Relaxed point defects in Y5WTaO12 (P-1)

Each is one defect in a periodic cell, named by the atoms that it adds and removes. Nearby atoms may have rearranged, and its site needn't be the most stable one. Unless it was free, the lattice is the bulk crystal's, which may come from another functional.

One W vacancy (O72Ta6W5Y30), relaxed in r2SCAN:
113
Lattice="8.8674 0.9922 -7.1441 13.8367 -9.4902 -7.1449 -15.3438 -10.4801 -0.0021" pbc="T T T"
O 8.376 -16.903 -13.707
Y 9.093 -14.891 -13.008
O 11.247 -13.946 -12.854
O 5.663 -16.487 -12.817
O 16.723 -11.369 -12.8
Y 6.373 -13.128 -11.811
Y 17.329 -7.874 -11.683
Y 13.097 -13.08 -11.6
O 2.925 -16.297 -11.255
O 4.136 -18.928 -11.186
O 8.492 -13.68 -11.152
O 13.94 -11.053 -11.215
O 12.737 -8.445 -11.237
Y 5.095 -16.852 -10.75
Y 9.362 -11.62 -10.73
Y 13.634 -6.401 -10.646
O 6.054 -14.8 -10.189
O 4.782 -12.192 -10.223
O 11.539 -12.205 -10.188
O 10.284 -9.575 -10.233
O 15.844 -6.964 -10.166
O 14.592 -4.332 -10.176
Y 1.396 -15.402 -9.869
Y 5.678 -10.16 -9.744
Y 12.391 -10.124 -9.699
Y 9.943 -5.05 -9.644
O 3.285 -14.54 -8.631
O 8.772 -11.941 -8.583
O 6.272 -6.674 -8.596
O 12.99 -6.551 -8.556
Y 5.341 -13.521 -8.519
O 2.012 -11.968 -8.479
O 11.62 -3.812 -8.539
Y 0.912 -18.794 -8.38
O 0.69 -9.336 -8.435
O 7.441 -9.332 -8.437
O 14.185 -9.259 -8.443
Y 2.806 -8.343 -8.412
Y 9.492 -8.286 -8.394
O 10.408 -1.408 -8.406
Y -1.532 -13.715 -8.325
O 0.714 -14.289 -7.836
O 6.003 -11.546 -7.764
O 4.805 -9.073 -7.754
O -1.937 -9.029 -7.756
O 9.957 -6.274 -7.847
O 1.796 -16.709 -7.747
O 7.359 -14.275 -7.707
O -0.755 -11.577 -7.745
O 11.581 -8.944 -7.746
O 3.589 -6.273 -7.732
O 9.078 -3.681 -7.704
W 3.386 -15.93 -7.164
W 2.263 -13.532 -7.171
Ta 0.98 -10.944 -7.173
Ta -0.352 -8.083 -7.155
Ta 7.761 -10.966 -7.122
Ta 6.36 -8.059 -7.128
Ta 12.98 -7.711 -7.143
W 5.29 -5.697 -7.121
W 10.746 -3.019 -7.148
W 3.905 -2.828 -7.111
Ta 9.428 -0.262 -7.133
O 3.862 -12.782 -6.564
O -3.042 -12.614 -6.577
O 1.389 -7.469 -6.554
O 6.812 -4.768 -6.552
O 0.025 -4.73 -6.551
O -1.533 -14.89 -6.485
O 2.539 -9.989 -6.52
O 9.313 -9.975 -6.498
O -4.253 -9.877 -6.544
O 5.592 -2.255 -6.512
O 8.08 -7.544 -6.437
Y 9.011 -5.551 -6.017
O 1.202 -12.397 -5.868
O -5.646 -12.233 -5.864
Y 4.639 -10.663 -5.851
Y -2.212 -10.636 -5.902
O -0.077 -9.689 -5.892
O -1.343 -7.004 -5.86
Y 6.393 -0.124 -5.867
O -4.496 -14.685 -5.769
O 6.658 -9.721 -5.814
O -6.899 -9.622 -5.82
Y 2.174 -5.431 -5.791
O 4.206 -4.459 -5.799
O 5.334 -7.086 -5.681
Y -5.088 -8.795 -4.574
Y 1.736 -8.839 -4.561
Y 5.981 -3.597 -4.514
O -1.655 -12.029 -4.173
O -7.203 -14.657 -4.127
O -8.45 -12.03 -4.097
O -2.915 -9.415 -4.127
O -4.18 -6.794 -4.097
O 2.603 -6.803 -4.079
O 1.364 -4.201 -4.093
Y -6.237 -12.641 -3.675
Y -1.994 -7.363 -3.593
Y 2.288 -2.183 -3.472
O 0.138 -8 -3.197
O -5.357 -10.568 -3.065
O -6.579 -7.963 -2.993
O -1.067 -5.321 -3.001
O 4.455 -2.731 -3.034
O 3.178 -0.108 -2.991
Y -10.023 -11.2 -2.591
Y -5.638 -5.918 -2.573
O -9.418 -7.628 -1.31
O -3.886 -5.06 -1.29
Y -1.867 -4.052 -1.265
O -1.164 -1.979 -0.577
